Relaxed crystal structures

InAlP2S8 (P222), relaxed in rev-vdW-DF2:
{"group": "P222", "cell": {"a": 5.705, "b": 6.145, "c": 9.173}, "sites": [["In", "1a", 0, 0, 0], ["Al", "1g", 0, 0.5, 0.5], ["P", "1c", 0, 0.5, 0], ["P", "1h", 0.5, 0.5, 0.5], ["S", "4u", 0.2142, 0.2972, 0.1249], ["S", "4u", 0.2752, 0.299, 0.6167]]}

InPS4 (I-4), relaxed in rev-vdW-DF2:
{"group": "I-4", "cell": {"a": 5.648, "c": 9.104}, "sites": [["P", "2a", 0, 0, 0], ["In", "2c", 0, 0.5, 0.25], ["S", "8g", 0.2436, 0.193, 0.1196]]}

InP (P63mc), relaxed in rev-vdW-DF2:
{"group": "P6_3mc", "cell": {"a": 4.181, "c": 6.871}, "sites": [["In", "2b", "1/3", "2/3", 0], ["P", "2b", "1/3", "2/3", 0.3742]]}

In2SbP (R3m), relaxed in rev-vdW-DF2:
{"group": "R3m", "cell": {"a": 4.419, "c": 21.775}, "sites": [["In", "3a", 0, 0, 0], ["P", "3a", 0, 0, 0.1179], ["In", "3a", 0, 0, 0.4856], ["Sb", "3a", 0, 0, 0.6163]]}

InPbPSe (P3m1), relaxed in rev-vdW-DF2:
{"group": "P3m1", "cell": {"a": 4.194, "c": 7.77}, "sites": [["Se", "1a", 0, 0, 0], ["In", "1b", "1/3", "2/3", 0.1577], ["P", "1b", "1/3", "2/3", 0.4769], ["Pb", "1c", "2/3", "1/3", 0.6421]]}

InPbPSe (P3m1), relaxed in rev-vdW-DF2:
{"group": "P3m1", "cell": {"a": 4.215, "c": 7.339}, "sites": [["P", "1a", 0, 0, 0], ["In", "1b", "1/3", "2/3", 0.126], ["Se", "1b", "1/3", "2/3", 0.4899], ["Pb", "1c", "2/3", "1/3", 0.7048]]}

Pb3InPSe3 (R3m), relaxed in rev-vdW-DF2:
{"group": "R3m", "cell": {"a": 4.277, "c": 43.838}, "sites": [["P", "3a", 0, 0, 0], ["In", "3a", 0, 0, 0.6878], ["Se", "3a", 0, 0, 0.7482], ["Pb", "3a", 0, 0, 0.4505], ["Se", "3a", 0, 0, 0.1643], ["Pb", "3a", 0, 0, 0.8684], ["Se", "3a", 0, 0, 0.5818], ["Pb", "3a", 0, 0, 0.2858]]}

Bi2InPSe3 (P3m1), relaxed in rev-vdW-DF2:
{"group": "P3m1", "cell": {"a": 4.177, "c": 13.215}, "sites": [["Se", "1a", 0, 0, 0], ["In", "1b", "1/3", "2/3", 0.0889], ["P", "1b", "1/3", "2/3", 0.2792], ["Bi", "1c", "2/3", "1/3", 0.3822], ["Se", "1a", 0, 0, 0.534], ["Bi", "1b", "1/3", "2/3", 0.6769], ["Se", "1c", "2/3", "1/3", 0.7971]]}

Bi2In2P2Se3 (R3m), relaxed in rev-vdW-DF2:
{"group": "R3m", "cell": {"a": 4.161, "c": 50.863}, "sites": [["Se", "3a", 0, 0, 0], ["In", "3a", 0, 0, 0.6904], ["Se", "3a", 0, 0, 0.7402], ["Bi", "3a", 0, 0, 0.4435], ["P", "3a", 0, 0, 0.1399], ["Bi", "3a", 0, 0, 0.844], ["P", "3a", 0, 0, 0.5376], ["In", "3a", 0, 0, 0.5867], ["Se", "3a", 0, 0, 0.2771]]}

Bi2InPSe3 (R3m), relaxed in rev-vdW-DF2:
{"group": "R3m", "cell": {"a": 4.157, "c": 40.055}, "sites": [["Se", "3a", 0, 0, 0], ["In", "3a", 0, 0, 0.3629], ["Se", "3a", 0, 0, 0.4267], ["Bi", "3a", 0, 0, 0.139], ["P", "3a", 0, 0, 0.844], ["Bi", "3a", 0, 0, 0.5568], ["Se", "3a", 0, 0, 0.2632]]}

Bi2InPSe3 (P3m1), relaxed in r2SCAN+rVV10:
{"group": "P3m1", "cell": {"a": 4.129, "c": 13.299}, "sites": [["Se", "1a", 0, 0, 0], ["In", "1b", "1/3", "2/3", 0.0869], ["Se", "1b", "1/3", "2/3", 0.2767], ["Bi", "1c", "2/3", "1/3", 0.4145], ["P", "1a", 0, 0, 0.5291], ["Bi", "1b", "1/3", "2/3", 0.6683], ["Se", "1c", "2/3", "1/3", 0.7861]]}

Bi2InPSe3 (P3m1), relaxed in rev-vdW-DF2:
{"group": "P3m1", "cell": {"a": 4.082, "c": 13.039}, "sites": [["Se", "1b", "1/3", "2/3", 0], ["In", "1a", 0, 0, 0.1024], ["Se", "1c", "2/3", "1/3", 0.2393], ["Bi", "1a", 0, 0, 0.3999], ["P", "1b", "1/3", "2/3", 0.5152], ["Bi", "1c", "2/3", "1/3", 0.6637], ["Se", "1a", 0, 0, 0.7855]]}
